Relaxed point defects in LiSi2N3 (Cmc21)

Each is one defect in a periodic cell, named by the atoms that it adds and removes. Nearby atoms may have rearranged, and its site needn't be the most stable one. Unless it was free, the lattice is the bulk crystal's, which may come from another functional.

One interstitial N atom (Li16N49Si32, charge -3), loosely relaxed in r2SCAN+rVV10:
97
Lattice="0 -10.5479 0 -9.1908 -5.274 0 0 -5.274 -9.5423" pbc="T T T"
Li -4.596 -17.655 -9.503
Li -4.595 -12.341 -9.493
N -9.183 -17.02 -9.256
N -4.597 -14.401 -9.27
N -0.01 -6.472 -9.256
N -4.597 -9.145 -9.211
N -7.378 -19.208 -8.976
N -6.455 -16.568 -8.953
N -2.737 -16.567 -8.954
N -7.385 -13.926 -8.95
N -1.807 -13.926 -8.951
N -6.419 -11.311 -8.971
N -2.773 -11.31 -8.971
N -1.816 -8.661 -8.976
Si -6.147 -16.677 -7.256
Si -3.043 -6.127 -7.258
Li -9.182 -16.686 -7.174
Si -7.697 -14.056 -7.236
Li -4.597 -14.079 -7.171
Si -1.494 -14.055 -7.236
Si -6.136 -11.427 -7.222
Si -3.056 -11.426 -7.223
Si -7.629 -8.825 -7.227
Si -1.562 -8.824 -7.228
Li -0.011 -6.137 -7.175
Li -4.59 -8.709 -7.14
N -4.595 -6.567 -6.975
N -4.595 -12.05 -6.895
N -9.176 -9.382 -6.857
N -0.015 -9.383 -6.858
N -7.342 -17.758 -6.574
N -6.451 -15.09 -6.576
N -2.742 -15.088 -6.576
N -7.413 -12.475 -6.592
N -1.779 -12.475 -6.592
N -6.466 -9.891 -6.579
N -2.726 -9.889 -6.581
N -1.849 -7.209 -6.574
N -4.595 -8.662 -5.286
Si -6.135 -14.955 -4.858
Si -3.061 -14.955 -4.857
Si -7.715 -12.339 -4.861
Si -1.479 -12.34 -4.861
Li -4.596 -6.878 -4.937
Li -4.599 -12.309 -4.806
Li -9.125 -9.75 -4.777
Li -0.069 -9.753 -4.778
Si -5.865 -9.667 -4.762
Si -3.324 -9.665 -4.765
Si -7.595 -7.109 -4.841
Si -1.597 -7.107 -4.841
N -9.126 -17.071 -4.481
N -4.598 -14.369 -4.507
N -0.067 -6.517 -4.481
N -6.494 -11.329 -4.252
N -2.696 -11.323 -4.252
N -7.402 -13.952 -4.21
N -6.38 -6.011 -4.191
N -2.813 -6.01 -4.192
N -1.794 -3.403 -4.209
N -7.27 -8.671 -4.145
N -1.918 -8.671 -4.147
N -4.597 -10.139 -3.443
Si -5.908 -11.294 -2.585
Si -3.283 -11.291 -2.586
Si -7.644 -14.015 -2.471
Si -7.668 -8.793 -2.458
Si -1.523 -8.792 -2.458
Si -6.116 -6.149 -2.461
Si -3.076 -6.148 -2.461
Si -1.548 -3.465 -2.471
Li -4.597 -14.062 -2.366
Li -9.143 -11.395 -2.428
Li -0.054 -11.395 -2.427
N -9.168 -14.627 -2.104
Li -4.603 -8.757 -2.121
N -0.024 -4.079 -2.105
N -4.595 -6.73 -2.043
N -4.595 -12.183 -1.924
N -6.405 -15.096 -1.808
N -7.345 -12.43 -1.845
N -1.846 -12.43 -1.845
N -7.381 -7.175 -1.805
N -1.81 -7.175 -1.806
N -2.788 -4.547 -1.809
N -6.519 -9.844 -1.722
N -2.674 -9.842 -1.722
Si -7.657 -12.332 -0.142
Si -6.149 -9.714 -0.069
Si -3.045 -9.712 -0.069
Li 0 -9.719 -0.051
Si -7.676 -7.058 -0.083
Si -1.517 -7.057 -0.084
Si -6.12 -4.428 -0.073
Si -3.074 -4.428 -0.074
Si -1.536 -1.784 -0.142
Li 0 -4.445 -0.05

One interstitial N atom (Li16N49Si32, charge +2, atomic moments summing to 0.7 μB), loosely relaxed in r2SCAN+rVV10:
97
Lattice="0 -10.5479 0 -9.1908 -5.274 0 0 -5.274 -9.5423" pbc="T T T"
N -4.587 -14.355 -9.233
N -0.001 -11.709 -9.242
N -4.605 -9.08 -9.234
N 0 -6.463 -9.235
N -7.383 -19.181 -8.978
N -6.404 -16.54 -8.979
N -2.774 -16.546 -8.974
N -7.362 -13.912 -8.98
N -1.809 -13.908 -8.978
N -6.417 -11.273 -8.975
N -2.789 -11.267 -8.981
N -1.831 -8.638 -8.98
Si -6.09 -16.642 -7.263
Si -7.629 -14.065 -7.257
Si -1.75 -13.923 -7.281
Si -6.118 -11.413 -7.259
Si -3.101 -11.369 -7.264
Si -1.563 -8.791 -7.257
Si -7.439 -8.649 -7.282
Li -0.001 -6.843 -7.274
Si -3.073 -6.139 -7.259
Li -4.654 -14.003 -7.169
Li -0.002 -11.316 -7.181
Li -4.54 -8.728 -7.169
N -4.599 -11.986 -6.865
N 0 -9.276 -6.882
N -9.189 -9.204 -6.87
N -4.592 -6.711 -6.865
N -9.189 -10.39 -6.663
N -7.362 -17.666 -6.58
N -6.397 -15.078 -6.578
N -2.771 -15.076 -6.579
N -7.329 -12.473 -6.582
N -1.829 -12.393 -6.58
N -6.417 -9.802 -6.579
N -2.795 -9.805 -6.578
N -1.862 -7.201 -6.583
Si -7.644 -12.32 -4.865
Si -1.549 -7.045 -4.867
Si -7.661 -17.564 -4.84
Li -9.19 -14.945 -4.793
Si -6.112 -14.944 -4.848
Si -3.073 -14.947 -4.839
Li -4.592 -12.325 -4.79
Si -1.531 -12.291 -4.84
Si -6.118 -9.672 -4.839
Si -3.079 -9.669 -4.847
Li -4.596 -7.05 -4.79
N -4.59 -14.348 -4.486
N 0 -11.704 -4.508
N -4.601 -9.073 -4.485
N -0.001 -6.451 -4.494
Li -9.189 -9.724 -4.312
N -7.377 -13.91 -4.203
N -1.805 -13.907 -4.209
N -6.414 -11.271 -4.201
N -2.788 -11.27 -4.199
N -7.387 -8.632 -4.21
N -1.814 -8.635 -4.201
N -6.404 -5.996 -4.198
N -2.778 -5.998 -4.2
Si -7.668 -14.036 -2.479
Si -6.114 -11.4 -2.473
Si -3.077 -11.397 -2.474
Si -7.652 -8.754 -2.465
Si -1.523 -8.762 -2.478
Si -6.113 -6.122 -2.473
Si -3.078 -6.126 -2.473
Si -1.538 -3.479 -2.465
Li -4.602 -14.008 -2.419
Li -0.002 -11.373 -2.434
Li -4.592 -8.734 -2.419
Li -0.002 -6.136 -2.338
N 0 -4.095 -2.151
N -4.595 -11.992 -2.092
N 0 -9.352 -2.096
N -4.596 -6.719 -2.091
N -6.412 -15.069 -1.817
N -7.379 -12.434 -1.817
N -1.808 -12.428 -1.821
N -6.401 -9.795 -1.823
N -2.779 -9.796 -1.818
N -7.382 -7.155 -1.822
N -1.812 -7.16 -1.817
N -2.789 -4.521 -1.823
Li -9.19 -15.004 -0.115
Si -7.669 -12.28 -0.101
Si -6.105 -9.666 -0.102
Si -3.085 -9.688 -0.107
Si -7.66 -7.04 -0.098
Si -1.524 -7.007 -0.101
Si -6.106 -4.414 -0.107
Si -3.087 -4.392 -0.101
Si -1.531 -1.765 -0.098
Li -4.595 -12.335 -0.037
Li -9.19 -9.679 -0.035
Li -4.594 -7.062 -0.037

One interstitial N atom (Li16N49Si32, charge -2, atomic moments summing to 0.7 μB), loosely relaxed in r2SCAN+rVV10:
97
Lattice="0 -10.5479 0 -9.1908 -5.274 0 0 -5.274 -9.5423" pbc="T T T"
Li -4.595 -12.348 -9.512
N -9.186 -17.024 -9.253
N -4.597 -14.398 -9.266
N -0.008 -6.477 -9.254
N -4.597 -9.127 -9.223
N -7.374 -19.215 -8.968
N -6.44 -16.575 -8.958
N -2.753 -16.573 -8.959
N -7.387 -13.934 -8.953
N -1.806 -13.934 -8.953
N -6.415 -11.312 -8.962
N -2.777 -11.31 -8.963
N -1.819 -8.667 -8.968
Si -6.139 -16.683 -7.254
Si -3.052 -6.135 -7.254
Li -9.176 -16.692 -7.176
Si -7.701 -14.064 -7.236
Li -4.597 -14.07 -7.17
Si -1.491 -14.063 -7.236
Si -6.131 -11.439 -7.219
Si -3.06 -11.438 -7.22
Si -7.627 -8.822 -7.223
Si -1.565 -8.821 -7.224
Li -4.597 -8.744 -7.153
Li -0.016 -6.143 -7.176
N -4.595 -12.054 -6.873
N -9.167 -9.391 -6.854
N -0.024 -9.391 -6.855
N -4.595 -6.619 -6.942
N -7.342 -17.757 -6.576
N -6.445 -15.094 -6.579
N -2.747 -15.092 -6.578
N -7.416 -12.474 -6.59
N -1.776 -12.474 -6.59
N -6.419 -9.875 -6.573
N -2.772 -9.874 -6.573
N -1.849 -7.209 -6.576
N -4.595 -8.562 -5.183
Si -6.136 -14.952 -4.857
Si -3.059 -14.951 -4.857
Si -7.728 -12.347 -4.86
Si -1.465 -12.347 -4.86
Li -4.596 -6.767 -4.874
Li -4.596 -12.299 -4.775
Li -9.131 -9.752 -4.774
Li -0.06 -9.754 -4.776
Si -5.92 -9.667 -4.791
Si -3.27 -9.665 -4.792
Si -7.597 -7.097 -4.844
Si -1.594 -7.095 -4.844
N -9.123 -17.064 -4.475
N -4.598 -14.37 -4.5
N -0.069 -6.51 -4.476
N -7.407 -13.954 -4.206
N -6.524 -11.326 -4.234
N -2.665 -11.32 -4.234
N -7.29 -8.667 -4.161
N -1.898 -8.667 -4.162
N -6.388 -6.003 -4.185
N -2.805 -6.002 -4.186
N -1.789 -3.405 -4.205
N -4.596 -10.025 -3.626
Si -6.027 -11.355 -2.555
Si -3.167 -11.352 -2.557
Si -7.654 -14.036 -2.471
Si -7.662 -8.794 -2.465
Si -1.529 -8.794 -2.465
Si -6.116 -6.151 -2.459
Si -3.075 -6.15 -2.459
Si -1.538 -3.486 -2.471
Li -4.597 -14.049 -2.396
Li -9.166 -11.398 -2.423
Li -0.029 -11.4 -2.422
Li -4.597 -8.777 -2.154
N -9.178 -14.633 -2.095
N -0.013 -4.083 -2.097
N -4.595 -12.111 -2.018
N -4.595 -6.734 -2.049
N -6.407 -15.098 -1.806
N -7.349 -12.446 -1.829
N -1.845 -12.445 -1.829
N -7.377 -7.183 -1.804
N -1.814 -7.183 -1.805
N -2.785 -4.549 -1.806
N -6.49 -9.848 -1.743
N -2.703 -9.845 -1.743
Si -7.661 -12.34 -0.117
Si -6.143 -9.713 -0.071
Si -3.05 -9.712 -0.07
Si -7.672 -7.063 -0.082
Si -1.521 -7.062 -0.083
Si -6.119 -4.432 -0.075
Si -3.075 -4.431 -0.075
Si -1.533 -1.791 -0.118
Li -9.189 -14.997 -0.043
Li -4.595 -12.368 -0.005
Li -0.002 -4.449 -0.043

One interstitial Si atom (Li16N48Si33, charge +4), loosely relaxed in r2SCAN+rVV10:
97
Lattice="0 -10.5479 0 -9.1908 -5.274 0 0 -5.274 -9.5423" pbc="T T T"
N -9.175 -17.028 -9.293
N -4.594 -9.123 -9.319
N -0.014 -6.476 -9.287
N -6.383 -16.578 -9.058
N -7.356 -19.228 -9.021
N -2.818 -16.551 -9.036
N -7.33 -13.933 -9.013
N -1.828 -13.938 -9.017
N -6.386 -11.327 -9.002
N -2.777 -11.301 -9.008
N -1.839 -8.662 -9.013
Li -5.48 -13.34 -8.24
Si -6.11 -16.683 -7.304
Si -7.72 -14.069 -7.277
Si -1.501 -14.067 -7.283
Si -3.092 -11.435 -7.277
Si -7.65 -8.758 -7.29
Si -1.564 -8.797 -7.284
Li -4.592 -8.726 -7.335
Si -3.073 -6.15 -7.287
Si -6.143 -11.359 -7.237
Li -0.014 -11.417 -7.241
Li -0.017 -6.123 -7.239
N -4.629 -12.074 -6.934
N -9.161 -9.374 -6.913
N -0.037 -9.404 -6.916
N -4.598 -6.743 -6.91
N -7.383 -17.695 -6.66
N -6.371 -15.049 -6.668
N -2.756 -15.107 -6.619
N -1.83 -12.468 -6.63
N -7.4 -12.447 -6.647
N -6.334 -9.758 -6.586
N -2.876 -9.809 -6.593
N -1.821 -7.192 -6.647
Li -4.454 -14.043 -6.542
Si -7.684 -17.588 -4.943
Li -9.189 -15.016 -4.865
Si -6.119 -14.973 -4.906
Si -7.695 -12.352 -4.917
Si -1.508 -12.354 -4.911
Si -6.149 -9.698 -4.853
Si -3.053 -9.72 -4.86
Si -1.513 -7.064 -4.934
Li -4.594 -7.037 -4.891
Li -0.005 -4.465 -4.878
Si -3.027 -4.448 -4.877
Li -4.599 -12.339 -4.791
N -4.574 -14.385 -4.566
N -0.001 -11.742 -4.513
N -0.009 -6.475 -4.51
N -7.377 -13.951 -4.252
N -6.42 -11.316 -4.274
N -2.782 -11.324 -4.253
N -1.816 -8.66 -4.255
N -7.385 -8.638 -4.259
N -2.788 -6.056 -4.254
N -6.396 -6.036 -4.272
N -4.6 -9.165 -4.168
N -1.79 -3.405 -4.229
Si -6.122 -11.504 -2.576
Si -3.079 -11.489 -2.552
Si -1.475 -8.763 -2.555
Si -7.73 -8.749 -2.565
Si -6.162 -6.188 -2.562
Si -3.02 -6.194 -2.551
Si -7.666 -14.095 -2.528
Li -4.591 -14.053 -2.462
Li -9.187 -11.414 -2.454
Li -0.017 -11.413 -2.465
Si -1.524 -3.537 -2.508
Si -4.597 -8.845 -2.317
N -4.603 -12.026 -2.154
N -4.595 -7.006 -2.245
N -9.185 -9.399 -2.095
N -0.005 -9.409 -2.117
N -6.287 -9.749 -1.984
N -6.371 -15.148 -1.878
N -7.375 -12.473 -1.869
N -1.826 -12.463 -1.851
N -2.925 -9.739 -1.95
N -7.376 -7.201 -1.855
N -2.816 -4.599 -1.875
N -1.812 -7.208 -1.849
Si -6.18 -9.75 -0.198
N -4.623 -9.013 -0.16
Li -4.485 -6.866 -0.203
Si -7.666 -12.363 -0.138
Li -4.595 -12.387 -0.098
Si -3.044 -9.689 -0.129
Si -1.506 -7.057 -0.118
Si -7.689 -7.047 -0.129
Si -6.111 -4.439 -0.139
Si -3.07 -4.429 -0.133
Si -1.537 -1.79 -0.121
Li -9.172 -14.999 -0.033
Li -0.033 -4.457 -0.024

One interstitial Si atom (Li16N48Si33, charge +3, atomic moments summing to 0.6 μB), loosely relaxed in r2SCAN+rVV10:
97
Lattice="0 -10.5479 0 -9.1908 -5.274 0 0 -5.274 -9.5423" pbc="T T T"
N -4.66 -14.357 -9.465
N -9.17 -17.031 -9.286
N -9.19 -11.752 -9.304
N -4.604 -9.113 -9.304
N -7.373 -19.256 -9.009
N -6.395 -16.624 -9.017
N -2.798 -16.54 -9.046
N -7.351 -13.948 -8.982
N -1.836 -13.927 -9.033
N -6.38 -11.339 -8.992
N -2.782 -11.294 -9.037
N -1.836 -8.648 -9.032
Li -5.554 -13.372 -8.172
Si -6.108 -16.702 -7.292
Si -7.727 -14.081 -7.264
Si -1.503 -14.057 -7.299
Si -3.088 -11.434 -7.305
Si -7.656 -8.773 -7.281
Si -1.55 -8.784 -7.309
Li -4.593 -8.723 -7.316
Si -3.063 -6.138 -7.304
Li -9.189 -16.69 -7.238
Si -6.136 -11.365 -7.234
Li -0.002 -6.12 -7.247
N -4.618 -12.067 -6.928
N -9.173 -9.373 -6.906
N -0.044 -9.404 -6.899
N -4.58 -6.732 -6.904
N -1.805 -7.18 -6.66
N -7.369 -17.725 -6.63
N -6.394 -15.075 -6.649
N -2.746 -15.099 -6.629
Li -4.452 -14.073 -6.598
N -7.383 -12.461 -6.633
N -1.823 -12.454 -6.644
N -6.35 -9.776 -6.581
N -2.849 -9.807 -6.642
Si -7.675 -17.618 -4.913
Li -9.183 -15.02 -4.852
Si -6.124 -14.991 -4.904
Si -3.026 -14.979 -4.898
Si -7.669 -12.356 -4.902
Si -1.512 -12.332 -4.922
Si -6.146 -9.707 -4.851
Si -3.015 -9.701 -4.922
Li -4.564 -7.003 -4.917
Si -1.485 -7.049 -4.947
Li -0.012 -4.45 -4.854
Li -4.595 -12.341 -4.78
N -4.58 -14.395 -4.581
N -9.186 -17.025 -4.514
N -9.173 -11.74 -4.51
N -6.394 -11.324 -4.254
N -2.781 -11.288 -4.265
N -4.559 -9.099 -4.335
N -1.795 -8.645 -4.271
N -6.39 -6.056 -4.258
N -2.743 -6.026 -4.269
N -7.374 -13.967 -4.244
N -1.822 -13.916 -4.244
N -7.376 -8.666 -4.22
Si -3.105 -11.428 -2.555
Si -1.459 -8.749 -2.559
Si -2.965 -6.129 -2.562
Si -7.666 -14.141 -2.52
Li -4.61 -14.035 -2.472
Si -6.175 -11.504 -2.524
Li -0.014 -11.441 -2.456
Si -7.741 -8.813 -2.511
Si -4.503 -8.717 -2.539
Si -6.132 -6.209 -2.548
Si -1.569 -3.471 -2.523
Li -9.152 -11.378 -2.44
N -4.51 -6.907 -2.27
N -4.617 -11.991 -2.153
N -0.011 -9.448 -2.134
N -0.073 -4.068 -2.106
N -2.915 -9.678 -1.956
N -6.368 -15.177 -1.867
N -7.377 -12.564 -1.854
N -1.848 -12.405 -1.864
N -1.762 -7.17 -1.871
N -2.836 -4.54 -1.884
N -6.625 -9.971 -1.838
N -7.325 -7.246 -1.838
Si -6.197 -9.788 -0.181
Li -4.481 -6.977 -0.202
Li -9.185 -15.01 -0.052
Si -7.664 -12.384 -0.131
Li -4.596 -12.368 -0.09
Si -3.096 -9.669 -0.119
Si -7.673 -7.075 -0.122
Si -1.5 -7.05 -0.131
Si -6.113 -4.452 -0.129
Li -0.026 -4.457 -0.066
Si -3.081 -4.412 -0.142
Si -1.531 -1.771 -0.138

N in place of one Li atom (Li15N49Si32, charge +2), loosely relaxed in r2SCAN+rVV10:
96
Lattice="0 -10.5479 0 -9.1908 -5.274 0 0 -5.274 -9.5423" pbc="T T T"
Li -4.631 -17.587 -9.525
Li -4.528 -12.329 -9.531
N -9.187 -16.993 -9.23
N -4.647 -14.349 -9.237
N -4.536 -9.052 -9.234
N -7.306 -19.17 -8.952
N -6.445 -16.52 -8.961
N -7.441 -13.836 -8.987
N -2.75 -11.236 -8.96
N -1.739 -8.578 -8.977
N -2.778 -16.516 -8.948
N -1.906 -13.863 -8.939
N -6.365 -11.252 -8.945
Si -7.673 -8.778 -7.254
Li -9.187 -16.662 -7.183
Si -6.128 -16.672 -7.24
Si -7.673 -14.021 -7.236
Li -4.589 -14.013 -7.173
Si -1.521 -14.039 -7.249
Si -6.099 -11.404 -7.206
Si -3.053 -11.396 -7.237
Li -4.593 -8.735 -7.162
Si -1.509 -8.749 -7.23
Si -3.076 -6.12 -7.216
N -9.185 -14.626 -6.862
N -4.575 -11.993 -6.854
N -4.601 -6.715 -6.87
N -0.003 -4.08 -6.841
Li -9.187 -11.31 -6.737
N -7.376 -17.718 -6.588
N -6.422 -15.062 -6.585
N -2.786 -15.074 -6.575
N -7.377 -12.438 -6.56
N -1.8 -12.432 -6.581
N -6.406 -9.809 -6.578
N -2.762 -9.787 -6.58
N -1.802 -7.157 -6.564
Si -7.655 -17.604 -4.875
Li -9.186 -15.02 -4.884
Si -6.124 -14.967 -4.862
Si -3.087 -14.954 -4.858
Si -1.527 -12.323 -4.867
Si -6.104 -9.691 -4.861
Si -3.066 -9.688 -4.857
Si -7.665 -12.329 -4.821
Li -4.587 -12.35 -4.805
Li -4.587 -7.076 -4.82
Si -1.518 -7.042 -4.829
Li 0 -4.375 -4.764
N -9.183 -17.014 -4.469
N -4.613 -14.368 -4.455
N -9.185 -11.701 -4.495
N -4.582 -9.093 -4.467
N -1.831 -13.92 -4.202
N -6.409 -11.3 -4.182
N -2.785 -11.284 -4.201
N -7.36 -8.655 -4.209
N -1.754 -8.675 -4.158
N -6.391 -6.019 -4.209
N -2.775 -6.015 -4.188
N -7.435 -13.966 -4.14
Li -9.182 -16.993 -2.542
Si -6.142 -11.427 -2.461
Si -3.131 -11.406 -2.494
Si -7.65 -8.792 -2.5
Si -6.04 -6.148 -2.509
Si -3.041 -6.14 -2.466
Si -1.543 -3.504 -2.492
Si -7.539 -14.089 -2.412
Li -4.549 -14.023 -2.398
Li -9.188 -11.348 -2.4
Li -4.634 -8.756 -2.412
Si -1.644 -8.767 -2.435
N -4.628 -12.015 -2.068
N -4.548 -6.747 -2.073
N -0.001 -4.026 -2.099
N -7.301 -7.182 -1.858
N -6.344 -15.118 -1.778
N -7.421 -12.488 -1.795
N -1.873 -12.452 -1.835
N -6.443 -9.834 -1.806
N -2.867 -9.793 -1.816
N -0.001 -9.554 -1.822
N -1.759 -7.179 -1.798
N -2.755 -4.547 -1.805
N -0.441 -10.386 -0.863
Si -7.485 -6.994 -0.169
N -9.134 -6.128 -0.181
Si -6.158 -9.667 -0.087
Si -3.112 -9.639 -0.064
Si -3.028 -4.383 -0.083
Si -1.648 -1.732 -0.14
Si -7.677 -12.327 -0.047
Li -9.185 -9.704 -0.036
Si -1.514 -7.035 -0.048
Si -6.058 -4.367 -0.044

N in place of one Li atom (Li15N49Si32, charge -2), loosely relaxed in r2SCAN+rVV10:
96
Lattice="0 -10.5479 0 -9.1908 -5.274 0 0 -5.274 -9.5423" pbc="T T T"
N -4.569 -14.37 -9.273
N -0.001 -11.69 -9.26
N -4.622 -9.095 -9.273
N -6.409 -16.535 -8.991
N -2.746 -16.531 -8.963
N -7.321 -13.892 -9.006
N -6.446 -11.256 -8.963
N -2.784 -11.262 -8.992
N -1.868 -8.622 -9.006
N -7.326 -19.127 -8.946
N -1.864 -13.853 -8.945
N -0.001 -6.933 -8.577
Si -6.129 -16.663 -7.268
Si -7.669 -14.001 -7.293
Si -1.506 -14.031 -7.265
Si -6.119 -11.392 -7.257
Si -3.06 -11.39 -7.268
Si -7.683 -8.757 -7.265
Si -1.521 -8.728 -7.293
Si -3.07 -6.118 -7.257
Li -4.587 -14.004 -7.221
Li -0.001 -11.345 -7.179
Li -4.605 -8.73 -7.221
N -9.19 -14.6 -6.873
N -4.585 -11.974 -6.884
N -4.604 -6.699 -6.884
Li -0.002 -6.061 -6.887
N -9.19 -9.316 -6.794
N -7.377 -17.699 -6.591
N -6.414 -15.067 -6.606
N -2.771 -15.067 -6.588
N -1.813 -12.426 -6.59
N -6.418 -9.793 -6.588
N -2.776 -9.794 -6.606
N -7.303 -12.452 -6.55
N -1.888 -7.181 -6.55
Si -7.67 -17.576 -4.867
Si -6.106 -14.944 -4.886
Si -3.06 -14.942 -4.868
Si -7.643 -12.321 -4.863
Si -1.522 -12.304 -4.867
Si -6.131 -9.668 -4.869
Si -3.085 -9.671 -4.885
Si -1.549 -7.049 -4.863
Li -4.597 -12.33 -4.819
Li -4.592 -7.057 -4.817
Li 0.001 -4.39 -4.76
Li -9.189 -14.942 -4.698
N -4.584 -14.356 -4.491
N -0.001 -11.719 -4.486
N -4.608 -9.083 -4.491
N -0.001 -6.462 -4.526
N -6.404 -16.545 -4.21
N -7.317 -13.895 -4.206
N -1.814 -13.907 -4.204
N -6.415 -11.262 -4.194
N -2.788 -11.272 -4.21
N -7.377 -8.631 -4.205
N -1.872 -8.624 -4.206
N -2.775 -5.988 -4.195
Si -7.662 -14.04 -2.492
Si -6.116 -11.401 -2.473
Si -3.057 -11.41 -2.47
Si -7.658 -8.759 -2.47
Si -1.527 -8.767 -2.492
Si -6.132 -6.136 -2.471
Si -3.074 -6.127 -2.473
Si -1.531 -3.486 -2.469
Li -4.602 -14.022 -2.406
Li -4.588 -8.748 -2.405
Li -0.001 -6.12 -2.418
N -9.19 -14.607 -2.326
Li 0 -11.35 -2.349
N -4.592 -11.993 -2.102
N -9.19 -9.359 -2.11
N -4.597 -6.719 -2.103
N -6.419 -15.078 -1.82
N -1.833 -12.462 -1.821
N -7.378 -12.437 -1.821
N -6.4 -9.805 -1.829
N -2.771 -9.804 -1.82
N -7.357 -7.187 -1.821
N -1.813 -7.164 -1.821
N -2.79 -4.531 -1.829
N 0 -0.542 -0.318
Si -7.674 -12.308 -0.09
Si -6.102 -9.658 -0.101
Si -3.026 -9.668 -0.086
Si -1.519 -7.034 -0.09
Si -7.791 -6.939 -0.08
Si -6.164 -4.393 -0.086
Si -3.089 -4.385 -0.1
Si -1.4 -1.666 -0.079
Li -4.566 -12.336 -0.026
Li -4.625 -7.063 -0.027
Li 0.001 -4.372 -0.009

N in place of one Li atom (Li15N49Si32, charge -4), loosely relaxed in r2SCAN+rVV10:
96
Lattice="0 -10.5479 0 -9.1908 -5.274 0 0 -5.274 -9.5423" pbc="T T T"
Si -1.253 -6.971 -9.54
N -4.541 -14.408 -9.271
N -0.002 -11.69 -9.267
N -4.651 -9.129 -9.27
N -6.405 -16.547 -8.994
N -7.307 -13.917 -9.04
N -2.79 -11.277 -8.993
N -1.884 -8.653 -9.038
N -7.35 -19.135 -8.942
N -2.684 -16.551 -8.926
N -1.842 -13.863 -8.94
N -6.502 -11.274 -8.929
N -0.001 -7.443 -8.181
Si -7.901 -13.868 -7.375
Si -1.305 -8.609 -7.368
Si -6.15 -16.614 -7.258
Si -1.511 -14.026 -7.251
Si -3.043 -11.344 -7.258
Si -7.676 -8.749 -7.252
Li -4.642 -13.999 -7.222
Si -6.115 -11.391 -7.242
Li -4.557 -8.723 -7.223
Si -3.075 -6.119 -7.24
Li 0.001 -11.373 -7.146
N -4.569 -11.956 -6.89
Li -9.181 -11.323 -6.873
N -4.623 -6.682 -6.893
N -9.188 -9.311 -6.786
N 0 -9.494 -6.674
N -7.384 -17.691 -6.584
N -2.78 -15.056 -6.581
N -6.431 -15.03 -6.629
N -1.808 -12.421 -6.585
N -6.408 -9.78 -6.582
N -2.757 -9.757 -6.629
N -7.259 -12.44 -6.501
N -1.939 -7.176 -6.5
Si -7.67 -17.576 -4.856
Si -6.117 -14.932 -4.929
Si -3.067 -14.936 -4.864
Si -1.524 -12.304 -4.856
Si -6.123 -9.66 -4.864
Si -3.073 -9.66 -4.927
Si -1.56 -7.051 -4.851
Si -7.632 -12.322 -4.849
Li -4.598 -12.326 -4.83
Li -4.589 -7.052 -4.832
Li -9.188 -14.966 -4.657
Li 0 -4.387 -4.726
N -4.59 -14.354 -4.494
N -4.6 -9.079 -4.495
N -0.001 -6.469 -4.522
N -0.002 -11.757 -4.445
N -6.404 -16.536 -4.216
N -7.283 -13.88 -4.189
N -1.819 -13.912 -4.207
N -2.789 -11.264 -4.216
N -6.413 -11.249 -4.182
N -7.37 -8.635 -4.206
N -1.905 -8.609 -4.188
N -2.777 -5.976 -4.182
Si -7.647 -14.03 -2.496
Si -6.109 -11.396 -2.467
Si -3.045 -11.427 -2.465
Si -1.542 -8.76 -2.495
Si -7.649 -8.748 -2.46
Si -6.143 -6.15 -2.467
Si -3.079 -6.124 -2.467
Si -1.54 -3.476 -2.46
N -9.19 -14.522 -2.398
Li -4.606 -14.024 -2.407
Li -0.003 -11.3 -2.373
Li -4.582 -8.75 -2.405
Li -0.001 -6.142 -2.42
N -4.593 -11.991 -2.098
N -9.19 -9.376 -2.14
N -4.595 -6.717 -2.099
N -6.43 -15.087 -1.812
N -1.881 -12.492 -1.823
N -7.364 -12.433 -1.811
N -6.387 -9.811 -1.83
N -2.758 -9.816 -1.809
N -7.309 -7.213 -1.825
N -1.826 -7.162 -1.811
N -2.803 -4.538 -1.829
N 0 -0.698 -0.524
Si -7.669 -12.308 -0.084
Si -6.089 -9.667 -0.098
Si -2.99 -9.705 -0.072
Si -1.523 -7.036 -0.084
Si -6.2 -4.427 -0.074
Si -3.106 -4.396 -0.097
Li 0 -4.366 -0.059
Li -4.534 -12.355 -0.008
Li -4.655 -7.084 -0.012
Si -7.931 -6.966 -0.008
